Relaxed point defects in Sr3Al2N4 (Pnna)

Each is one defect in a periodic cell, named by the atoms that it adds and removes. Nearby atoms may have rearranged, and its site needn't be the most stable one. Unless it was free, the lattice is the bulk crystal's, which may come from another functional.

Al in place of one N atom (Al17N31Sr24, charge -2), loosely relaxed in r2SCAN+rVV10:
72
Lattice="-5.8941 0 -9.5212 -5.8941 0 9.5212 -5.8941 9.9495 0" pbc="T T T"
Sr -9.514 6.438 -8.882
N -6.692 1.468 -8.321
N -8.592 4.162 -7.979
Al -7.838 2.586 -7.238
N -12.04 9.041 -6.397
N -6.572 3.568 -6.121
N -7.999 6.45 -5.868
Sr -5.34 1.481 -5.79
Sr -10.19 5.03 -5.652
Sr -9.69 8.401 -5.495
Sr -8.73 1.417 -4.226
Sr -12.811 8.161 -4.016
Sr -7.139 4.568 -3.78
N -9.785 3.526 -3.621
N -10.916 6.469 -3.54
Al -6.234 1.182 -3.053
N -8.877 8.942 -3.107
Al -10.171 4.998 -2.573
Al -9.696 7.42 -2.404
Al -10.833 2.574 -2.283
Al -4.6 2.682 -2.117
Al -10.297 9.856 -2.097
N -8.719 5.877 -1.774
N -11.503 4.153 -1.481
N -9.758 1.425 -1.174
N -3.551 1.377 -1.151
N -5.176 4.266 -1.191
N -10.66 8.319 -1.017
Sr -13.694 9.639 -0.924
Sr -7.534 9.717 -0.93
Sr -7.882 3.08 -0.794
Sr -6.486 6.384 -0.812
Sr -12.323 6.481 -0.786
Sr -9.484 6.492 0.652
Sr -4.617 0.03 0.862
Sr -10.988 3.427 0.883
Sr -16.415 9.861 0.898
Sr -5.058 3.349 1.069
N -6.837 1.448 1.155
N -14.149 8.481 1.339
N -8.187 8.478 1.298
N -8.666 4.075 1.585
N -5.953 6.031 1.685
N -11.811 6.109 1.712
Al -1.636 0.054 2.141
Al -7.539 0.043 2.188
Al -7.879 2.537 2.352
Al -12.868 7.533 2.417
Al -6.932 7.503 2.39
Al -7.31 5.02 2.557
Al -13.155 5.074 2.582
N -3.072 1.132 2.84
N -8.814 1.067 3.132
N -12.075 9.072 3.17
N -6.616 3.53 3.446
N -8.01 6.419 3.613
Sr -9.731 8.283 3.688
Sr -5.479 1.454 4.021
Sr -10.15 4.876 3.974
Sr -12.61 8.107 5.491
Sr -8.368 1.428 5.628
Sr -7.073 4.799 5.678
N -10.989 6.301 6.008
N -9.457 9.113 6.046
N -9.2 3.663 6.286
N -6.019 1.184 6.524
Al -9.952 7.592 6.98
Al -9.952 5.141 7.083
Al -4.701 0.079 7.288
N -8.668 6.422 7.697
N -11.07 8.5 8.274
Sr -7.911 3.235 8.748

Al in place of one N atom (Al17N31Sr24, charge +3, atomic moments summing to 0.4 μB), loosely relaxed in r2SCAN+rVV10:
72
Lattice="-5.8941 0 -9.5212 -5.8941 0 9.5212 -5.8941 9.9495 0" pbc="T T T"
Sr -9.524 6.5 -8.51
N -6.787 1.5 -8.436
N -8.724 4.095 -7.966
Al -7.904 2.542 -7.194
Al -7.363 5.011 -6.946
N -11.994 9.11 -6.296
N -6.731 3.5 -6.015
N -8.065 6.432 -5.933
Sr -10.305 5.003 -5.605
Sr -9.564 8.431 -5.616
Sr -5.275 1.509 -5.483
Sr -8.206 1.49 -4.01
Sr -7.432 4.859 -3.873
Sr -12.478 8.35 -3.894
N -9.641 3.491 -3.561
N -11.009 6.377 -3.495
N -8.99 8.982 -3.201
N -5.884 0.943 -3.035
Al -10.253 4.951 -2.528
Al -10.755 2.441 -2.37
Al -9.801 7.432 -2.419
Al -4.926 2.452 -2.339
Al -10.34 9.91 -2.199
N -8.848 5.931 -1.682
N -5.691 4.114 -1.568
N -11.57 3.965 -1.547
N -9.514 1.307 -1.408
N -3.744 1.423 -1.238
N -10.913 8.443 -1.169
Sr -7.443 9.841 -0.947
Sr -7.302 0.038 -0.839
Sr -8.118 3.366 -0.813
Sr -12.474 6.515 -0.824
Sr -6.615 6.48 -0.609
Sr -9.605 6.562 0.683
Sr -4.459 0.155 0.817
Sr -11.103 3.449 0.835
Sr -10.319 0.054 0.857
Sr -5.247 3.502 0.918
N -6.737 1.515 1.206
N -14.071 8.53 1.337
N -8.103 8.475 1.312
N -8.681 4.162 1.613
N -11.912 5.999 1.651
N -6.027 6.058 1.881
Al -1.5 0.081 2.145
Al -7.466 0.077 2.215
Al -7.883 2.574 2.368
Al -12.825 7.515 2.421
Al -6.903 7.578 2.508
Al -7.403 5.065 2.723
N -2.926 1.048 3.032
N -8.853 1.091 3.062
N -12.055 9.08 3.219
Sr -9.649 8.679 3.479
N -6.705 3.55 3.554
Sr -10.326 4.66 3.654
N -8.145 6.487 3.941
Sr -5.279 1.588 3.982
Sr -8.228 1.423 5.515
Al -9.266 6.808 5.488
Sr -12.463 8.278 5.563
Sr -7.145 4.612 5.792
N -9.725 3.401 5.898
N -9.296 8.673 6.055
N -5.872 0.977 6.399
Al -10.299 4.882 6.835
Al -10.431 9.898 7.194
N -8.871 6.029 7.268
Al -9.428 7.748 7.744
N -11.055 8.447 8.294
Sr -8.078 3.243 8.779

Al in place of one N atom (Al17N31Sr24, charge +1, atomic moments summing to 0.4 μB), loosely relaxed in r2SCAN+rVV10:
72
Lattice="-5.8941 0 -9.5212 -5.8941 0 9.5212 -5.8941 9.9495 0" pbc="T T T"
N -6.745 1.563 -8.366
Sr -9.586 6.567 -8.376
N -8.815 4.05 -7.744
Al -7.876 2.556 -7.086
Al -7.378 5.031 -6.899
N -11.849 9.053 -6.482
N -6.672 3.549 -5.957
N -7.98 6.515 -5.92
Sr -5.24 1.502 -5.593
Sr -10.332 5.012 -5.622
Sr -9.461 8.476 -5.557
Sr -12.382 8.342 -4.022
Sr -8.124 1.566 -3.934
Sr -7.449 4.902 -3.798
N -9.695 3.497 -3.599
N -10.957 6.385 -3.527
N -5.758 0.873 -3.183
N -8.891 8.926 -3.12
Al -10.308 4.932 -2.53
Al -10.775 2.417 -2.408
Al -4.94 2.431 -2.402
Al -9.806 7.407 -2.373
Al -10.298 9.884 -2.217
N -5.936 3.909 -1.727
N -11.649 3.926 -1.595
N -8.963 5.875 -1.582
N -9.489 1.329 -1.439
N -3.751 1.422 -1.251
N -10.978 8.45 -1.204
Sr -7.377 9.918 -0.966
Sr -7.303 0.026 -0.913
Sr -12.636 6.509 -0.926
Sr -8.2 3.376 -0.731
Sr -6.643 6.491 -0.737
Sr -9.642 6.603 0.75
Sr -10.29 0.072 0.838
Sr -4.439 0.16 0.802
Sr -11.158 3.546 0.829
Sr -5.266 3.596 0.784
N -6.762 1.564 1.144
N -13.98 8.568 1.18
N -8.118 8.565 1.235
N -12.008 5.958 1.529
N -8.789 4.117 1.702
N -6.109 6.004 1.68
Al -7.408 0.091 2.142
Al -1.449 0.09 2.127
Al -12.779 7.527 2.322
Al -7.877 2.573 2.388
Al -6.905 7.563 2.362
Al -7.424 5.078 2.65
N -8.754 1.041 3.117
N -11.964 9.091 3.074
N -2.79 1.024 3.159
N -6.684 3.584 3.51
Sr -9.599 8.71 3.496
N -8.06 6.607 3.66
Sr -10.328 4.745 3.815
Sr -5.213 1.644 3.944
Al -8.999 6.811 5.349
Sr -12.318 8.227 5.477
Sr -8.204 1.428 5.586
Sr -7.171 4.543 5.782
N -9.623 3.482 6.032
N -9.183 8.632 6.198
N -5.804 0.928 6.334
Al -10.343 4.924 7.031
Al -10.35 9.862 7.207
Al -9.884 7.362 7.558
N -9.352 5.781 8.426
N -11.065 8.541 8.354
Sr -8.192 3.379 8.877

Al in place of one N atom (Al17N31Sr24, charge +5, atomic moments summing to 0.4 μB), loosely relaxed in r2SCAN+rVV10:
72
Lattice="-5.8941 0 -9.5212 -5.8941 0 9.5212 -5.8941 9.9495 0" pbc="T T T"
N -6.815 1.5 -8.428
Sr -9.554 6.426 -8.438
N -8.748 4.073 -7.921
Al -7.916 2.532 -7.153
Al -7.364 4.994 -6.937
N -11.952 9.108 -6.349
N -6.733 3.505 -5.981
N -8.054 6.464 -5.982
Sr -9.542 8.465 -5.664
Sr -10.308 4.999 -5.582
Sr -5.261 1.529 -5.531
Sr -8.199 1.528 -4.016
Sr -12.347 8.424 -3.943
Sr -7.452 4.848 -3.838
N -9.635 3.51 -3.553
N -11.039 6.373 -3.471
N -9.006 8.988 -3.243
N -5.854 0.974 -3.084
Al -10.251 4.96 -2.511
Al -10.75 2.454 -2.376
Al -9.807 7.44 -2.43
Al -4.925 2.458 -2.347
Al -10.327 9.931 -2.224
N -8.848 5.95 -1.684
N -5.71 4.134 -1.551
N -11.565 3.964 -1.539
N -9.536 1.317 -1.397
N -3.739 1.437 -1.261
N -10.922 8.467 -1.205
Sr -7.284 0.096 -0.937
Sr -7.495 9.821 -0.943
Sr -8.144 3.36 -0.771
Sr -12.452 6.519 -0.834
Sr -6.667 6.472 -0.569
Sr -9.619 6.556 0.685
Sr -4.473 0.131 0.803
Sr -10.355 0.085 0.858
Sr -11.106 3.456 0.855
Sr -5.255 3.481 0.93
N -6.78 1.528 1.125
N -14 8.467 1.064
N -8.133 8.46 1.345
N -11.906 5.945 1.624
N -8.722 4.159 1.666
N -6.055 6.035 1.903
Al -7.463 0.05 2.085
Al -1.511 0.075 2.152
Al -12.8 7.479 2.321
Al -7.902 2.547 2.36
Al -6.878 7.587 2.48
Al -7.416 5.04 2.75
N -8.834 1.012 3.016
N -2.917 1.02 3.073
N -12.065 9.045 3.097
Sr -9.651 8.673 3.52
N -6.725 3.514 3.562
Sr -10.339 4.736 3.684
Sr -5.289 1.571 3.939
N -8.146 6.466 4.015
Sr -8.234 1.452 5.498
Sr -12.558 8.319 5.497
Al -9.003 6.861 5.6
Sr -7.095 4.546 5.808
N -9.697 3.483 5.922
N -9.16 8.665 6.217
N -5.861 0.967 6.349
Al -10.231 4.842 6.991
Al -10.449 9.934 7.212
N -8.906 6.086 7.401
Al -9.627 7.725 7.773
N -11.136 8.49 8.321
Sr -8.023 3.177 8.86

Al in place of one N atom (Al17N31Sr24, charge -1, atomic moments summing to 0.4 μB), loosely relaxed in r2SCAN+rVV10:
72
Lattice="-5.8941 0 -9.5212 -5.8941 0 9.5212 -5.8941 9.9495 0" pbc="T T T"
Sr -9.504 6.412 -8.885
N -6.697 1.459 -8.313
N -8.569 4.148 -7.986
Al -7.843 2.573 -7.229
N -12.086 9.058 -6.325
N -6.595 3.535 -6.076
N -7.987 6.432 -5.852
Sr -5.346 1.451 -5.72
Sr -10.174 4.995 -5.662
Sr -9.699 8.345 -5.519
Sr -8.704 1.441 -4.227
Sr -12.826 8.108 -3.974
Sr -7.143 4.633 -3.768
N -9.767 3.523 -3.6
N -10.904 6.457 -3.561
N -8.883 8.952 -3.129
Al -6.233 1.221 -2.994
Al -10.168 5.001 -2.568
Al -9.709 7.421 -2.421
Al -10.832 2.58 -2.275
Al -4.566 2.752 -2.156
Al -10.259 9.842 -2.136
N -8.725 5.902 -1.768
N -11.497 4.154 -1.466
N -9.766 1.425 -1.167
N -3.66 1.385 -1.152
N -5.152 4.295 -1.206
N -10.726 8.347 -1.072
Sr -13.733 9.589 -0.921
Sr -7.524 9.741 -0.923
Sr -7.924 3.098 -0.798
Sr -6.484 6.404 -0.784
Sr -12.322 6.464 -0.764
Sr -9.475 6.482 0.66
Sr -4.631 -0.001 0.864
Sr -10.982 3.414 0.907
Sr -16.425 9.861 0.904
Sr -5.05 3.328 1.04
N -6.849 1.434 1.115
N -14.155 8.462 1.342
N -8.161 8.472 1.283
N -8.645 4.088 1.557
N -5.926 6.049 1.713
N -11.795 6.092 1.738
Al -7.555 0.038 2.174
Al -1.648 0.05 2.154
Al -7.881 2.536 2.323
Al -12.866 7.519 2.428
Al -6.931 7.506 2.418
Al -7.294 5.018 2.555
Al -13.145 5.055 2.599
N -3.083 1.124 2.849
N -8.853 1.079 3.092
N -12.088 9.077 3.166
N -6.613 3.508 3.426
N -8.007 6.409 3.621
Sr -9.731 8.279 3.707
Sr -5.467 1.44 4.013
Sr -10.135 4.874 3.965
Sr -12.605 8.122 5.493
Sr -8.34 1.441 5.579
Sr -7.041 4.765 5.664
N -10.97 6.321 5.983
N -9.449 9.143 6.049
N -9.188 3.679 6.265
N -6.029 1.2 6.526
Al -9.959 7.616 6.971
Al -9.926 5.178 7.066
Al -4.707 0.095 7.283
N -8.652 6.463 7.68
N -11.086 8.515 8.258
Sr -7.899 3.206 8.752

Al in place of one Sr atom (Al17N32Sr23, charge +1), loosely relaxed in r2SCAN+rVV10:
72
Lattice="-5.8941 0 -9.5212 -5.8941 0 9.5212 -5.8941 9.9495 0" pbc="T T T"
Sr -9.424 6.385 -8.656
N -6.91 1.414 -8.579
N -8.613 4.01 -7.878
Al -7.845 2.421 -7.264
Al -7.209 4.877 -6.918
N -11.945 9.33 -6.321
N -6.399 3.097 -6.111
N -7.993 6.27 -5.885
Sr -10.21 4.832 -5.68
Al -5.242 1.282 -5.649
Sr -9.628 8.199 -5.492
Sr -8.026 1.565 -4.145
Sr -12.544 8.348 -3.937
N -5.388 1.128 -3.713
Sr -7.283 5.056 -3.738
N -10.877 6.441 -3.648
N -9.509 3.517 -3.487
N -14.87 9.089 -3.15
N -8.954 9.015 -3.147
Al -10.222 5.021 -2.581
Al -4.82 2.588 -2.521
Al -4.478 0.057 -2.353
Al -10.77 2.537 -2.358
Al -9.842 7.513 -2.409
Al -10.361 0.079 -2.193
N -5.748 4.057 -1.69
N -11.567 4.089 -1.581
N -8.905 6.037 -1.627
N -11.201 8.566 -1.441
N -4.007 1.462 -1.197
N -9.687 1.477 -1.121
Sr -7.453 9.892 -1.009
Sr -8.141 3.433 -0.873
Sr -13.461 9.841 -0.806
Sr -12.403 6.442 -0.74
Sr -6.54 6.545 -0.66
Sr -5.158 3.251 0.717
Sr -10.971 3.172 0.84
Sr -10.429 9.871 0.841
Sr -9.492 6.427 0.856
Sr -16.39 9.818 0.919
N -8.016 8.441 1.219
N -6.841 1.426 1.317
N -14.105 8.472 1.387
N -8.605 4.165 1.543
N -11.832 5.993 1.742
N -5.863 6.061 1.78
Al -1.599 0.041 2.107
Al -7.563 0.011 2.274
Al -7.96 2.586 2.349
Al -12.838 7.443 2.522
Al -6.863 7.551 2.462
Al -7.262 5.045 2.618
N -2.98 0.994 3.006
N -9.276 1.254 3.042
N -12.141 9.06 3.309
N -6.771 3.499 3.587
N -7.944 6.499 3.642
Sr -10.148 4.708 3.909
Sr -5.264 1.499 3.975
Sr -9.675 8.266 3.998
Sr -8.263 1.554 5.422
Sr -7.249 4.973 5.722
Sr -12.491 8.406 5.709
N -10.88 6.456 5.925
N -9.373 3.621 6.153
N -5.843 1.056 6.426
Al -10.191 5.065 6.996
Al -9.813 7.537 7.149
N -8.883 6.073 7.947
N -11.064 8.528 8.231
Sr -8.05 3.278 8.673

One N vacancy (Al32N63Sr48, charge +3), relaxed in r2SCAN+rVV10:
143
Lattice="0 9.9495 -9.5212 0 -9.9495 -9.5212 -11.7883 0 -9.5212" pbc="T T T"
Sr -9.557 -1.575 -24.582
Sr -11.141 1.455 -24.606
Sr -8.159 1.544 -23.001
N -10.985 -3.517 -22.585
N -9.651 3.572 -22.577
N -8.979 -0.942 -22.177
N -11.721 0.992 -22.142
N -5.811 0.973 -22.141
Al -10.31 -4.964 -21.595
Al -9.838 -2.48 -21.412
Al -10.825 2.475 -21.408
Al -10.153 4.839 -21.388
Al -10.343 0.004 -21.226
Al -4.435 0.003 -21.221
N -11.683 -5.929 -20.663
N -8.948 -4.001 -20.655
N -11.654 4.118 -20.635
N -5.108 -1.471 -20.254
N -9.657 1.477 -20.262
N -11.007 -1.451 -20.242
N -3.727 1.455 -20.243
Sr -7.389 -0.122 -19.981
Sr -1.51 0.058 -19.953
Sr -6.574 -3.465 -19.838
Sr -7.969 3.186 -19.699
Sr -11.104 -6.566 -18.273
Sr -9.523 -3.429 -18.234
Sr -3.679 -3.437 -18.205
Sr -11.095 3.415 -18.174
Sr -5.129 3.422 -18.187
Sr -10.325 0.01 -18.146
Sr -4.428 -0.011 -18.133
Sr -9.487 6.411 -18.103
N -2.101 -1.499 -17.865
N -6.725 1.48 -17.886
N -8.069 -1.457 -17.802
N -0.793 1.443 -17.828
N -8.741 -5.952 -17.394
N -6.028 -4.023 -17.388
N -8.702 4.004 -17.412
N -2.786 4.062 -17.361
N -5.974 5.923 -17.378
Al -7.351 0.014 -16.881
Al -1.488 -0.017 -16.865
Al -7.858 -7.485 -16.656
Al -6.879 7.449 -16.656
Al -6.896 -2.491 -16.648
Al -0.986 -2.496 -16.605
Al -7.836 2.486 -16.634
Al -1.942 2.486 -16.646
Al -7.365 -4.99 -16.448
Al -7.339 4.96 -16.439
N -8.759 -9.01 -15.919
N -6.015 -0.959 -15.912
N -0.145 -0.956 -15.865
N -8.695 0.968 -15.888
N -2.853 0.952 -15.933
N -6.719 -6.454 -15.459
N -8.095 -3.532 -15.472
N -2.164 -3.525 -15.468
N -6.672 3.5 -15.461
N -0.755 3.475 -15.459
N -8.069 6.421 -15.512
Sr -10.223 -5.146 -15.345
Sr -4.397 -4.998 -15.178
Sr -9.446 -1.43 -15.173
Sr -4.42 4.956 -15.174
Sr -5.213 -8.42 -15.062
Sr -3.65 -1.569 -15.072
Sr -5.193 1.52 -15.063
Sr -11.088 1.552 -15.082
Sr -10.32 4.955 -15.137
Sr -6.555 -1.537 -13.466
Sr -2.294 1.459 -13.475
Sr -8.102 1.608 -13.486
Sr -6.592 8.393 -13.478
Sr -7.295 -4.992 -13.362
Sr -0.714 -1.584 -13.443
Sr -1.47 -4.973 -13.336
Sr -1.548 4.778 -13.316
Sr -7.376 5.005 -13.346
N -3.752 -6.43 -13.063
N -5.103 -3.517 -13.054
N -5.098 6.42 -13.075
N -9.619 3.52 -13.036
N -3.719 3.495 -13.043
N -11.698 0.979 -12.685
N -3.073 8.995 -12.664
N -3.075 -0.961 -12.645
N -8.929 -0.921 -12.642
N -5.768 0.948 -12.631
Al -4.405 -4.971 -12.078
Al -4.427 4.965 -12.081
Al -4.899 -7.458 -11.876
Al -3.931 -2.491 -11.889
Al -10.815 2.508 -11.907
Al -4.901 2.472 -11.873
Al -3.939 7.453 -11.899
Al -10.362 0.049 -11.764
Al -4.419 -0.012 -11.669
Al -9.592 -2.287 -11.637
N -8.952 -3.922 -11.224
N -5.742 -5.921 -11.095
N -3.036 -4.008 -11.143
N -5.788 4.001 -11.138
N -3.064 5.923 -11.133
N -11.105 -1.526 -10.93
N -5.087 -1.476 -10.694
N -9.692 1.435 -10.707
N -3.755 1.449 -10.684
Sr -1.501 -0.046 -10.395
Sr -7.302 0.079 -10.415
Sr -2.259 -6.502 -10.314
Sr -6.544 -3.438 -10.28
Sr -0.672 -3.441 -10.272
Sr -8.17 3.428 -10.318
Sr -2.259 3.389 -10.283
Sr -0.798 6.57 -10.137
Sr -3.611 -3.441 -8.729
Sr -5.201 3.399 -8.704
Sr -10.321 -0.033 -8.594
Sr -4.413 -0.018 -8.557
N -8.058 -1.487 -8.35
N -6.694 1.447 -8.298
N -0.788 1.44 -8.296
N -2.136 -1.509 -8.217
N -2.813 4.017 -7.894
N -0.063 -4.025 -7.836
N -0.068 5.935 -7.815
Al -7.387 -0.02 -7.339
Al -1.462 -0.015 -7.292
Al -0.918 -2.497 -7.062
Al -1.958 2.476 -7.129
Al -1.408 -4.975 -6.866
Al -1.467 4.967 -6.911
N -6.028 -0.971 -6.384
N -2.839 0.95 -6.377
N -0.073 -0.948 -6.322
N -0.794 3.5 -5.953
N -1.945 -3.522 -5.753
Sr -3.64 -1.592 -5.564
Sr -2.27 1.581 -3.972
Sr -0.766 -1.511 -3.916
